Relaxed point defects in Nb2VO6 (P42/mnm)

Each is one defect in a periodic cell, named by the atoms that it adds and removes. Nearby atoms may have rearranged, and its site needn't be the most stable one. Unless it was free, the lattice is the bulk crystal's, which may come from another functional.

One O vacancy (Nb24O71V12), relaxed in r2SCAN:
107
Lattice="4.7686 0 9.0497 0 -9.5386 -9.0497 9.5373 -9.5386 -18.0994" pbc="T T T"
O 8.085 -15.72 -21.078
Nb 9.525 -14.264 -21.087
O 10.957 -17.699 -21.009
O 10.476 -15.288 -19.66
O 8.527 -13.354 -19.661
Nb 11.891 -16.683 -19.568
O 8.02 -15.778 -18.129
V 9.511 -14.314 -18.11
O 10.974 -12.832 -18.112
V 9.492 -9.596 -18.096
Nb 7.124 -11.975 -16.781
O 13.389 -18.059 -16.593
O 10.47 -15.278 -16.563
O 8.539 -13.355 -16.555
O 10.535 -10.45 -16.571
Nb 11.858 -16.645 -16.513
Nb 9.416 -9.58 -15.164
O 12.868 -15.74 -15.112
Nb 9.447 -14.306 -15.066
O 10.916 -12.895 -15.142
O 8.103 -10.946 -15.107
O 6.199 -12.872 -15.048
O 10.431 -15.223 -13.6
O 8.616 -13.381 -13.578
O 13.385 -13.405 -13.6
V 7.158 -11.905 -13.557
V 11.94 -11.915 -13.597
O 5.66 -10.462 -13.558
O 10.463 -10.45 -13.593
O 8.632 -8.633 -13.566
V 7.133 -7.172 -13.57
O 10.978 -12.875 -12.106
Nb 9.593 -9.593 -12.086
Nb 9.686 -14.216 -11.998
O 6.147 -12.91 -12.028
O 3.326 -10.98 -12.036
O 8.131 -10.97 -11.993
O 12.888 -10.96 -12.048
Nb 4.69 -9.538 -12.032
O 6.149 -8.143 -12.045
Nb 7.188 -7.226 -10.652
O 8.496 -13.438 -10.637
Nb 7.097 -11.942 -10.634
O 5.705 -10.517 -10.608
O 10.489 -10.539 -10.598
O 3.716 -8.572 -10.587
O 8.564 -8.596 -10.595
O 5.644 -5.817 -10.617
Nb 11.873 -11.96 -10.37
O 10.801 -13.035 -9.05
O 3.302 -11.036 -9.061
O 12.93 -10.907 -9.054
V 9.514 -9.565 -9.052
V 4.731 -9.541 -9.061
O 6.216 -8.095 -9.077
O 8.06 -11.051 -9.046
O 11.003 -8.095 -9.029
Nb 7.09 -11.897 -7.551
Nb 7.15 -7.211 -7.588
O 5.705 -10.509 -7.512
O 10.492 -10.54 -7.503
O 3.745 -8.579 -7.516
O 8.558 -8.594 -7.492
O 5.638 -5.812 -7.489
Nb 2.522 -7.057 -7.247
O 8.112 -10.997 -6.094
Nb 9.547 -9.615 -6.065
O 10.956 -8.154 -6.078
O 1.427 -8.104 -6.07
O 6.154 -8.147 -6.133
O 8.071 -6.19 -6.137
Nb 4.881 -4.65 -6.128
Nb 4.752 -9.537 -5.999
O 3.37 -6.17 -5.887
V 7.115 -7.193 -4.629
O 5.68 -10.45 -4.534
O 8.596 -8.652 -4.545
O 3.848 -8.628 -4.516
O 0.887 -5.7 -4.514
O 5.672 -5.694 -4.525
O 3.837 -3.864 -4.516
V 2.341 -7.188 -4.433
O 8.135 -6.167 -3.174
Nb 4.72 -4.809 -3.062
O 6.195 -8.101 -2.988
O 1.395 -3.342 -2.967
Nb 4.693 -9.627 -2.922
O 3.322 -6.203 -2.933
Nb 7.239 -7.001 -1.813
O 3.861 -8.53 -1.518
O 5.722 -5.782 -1.545
O 3.799 -3.837 -1.542
Nb 2.43 -2.423 -1.497
O 1.016 -0.913 -1.524
O 7.841 -6.456 -0.005
O 3.27 -6.232 0.021
V 9.407 -4.885 -0.009
V 4.77 -4.801 0.009
O 6.218 -3.321 -0.003
O 5.731 -5.812 1.536
O 3.781 -3.831 1.542
O 8.484 -3.893 1.569
Nb 2.362 -2.419 1.577
O 3.357 -1.424 2.944
Nb 4.788 -4.786 2.977
O 6.162 -3.369 2.974
V 7.133 -2.402 4.515
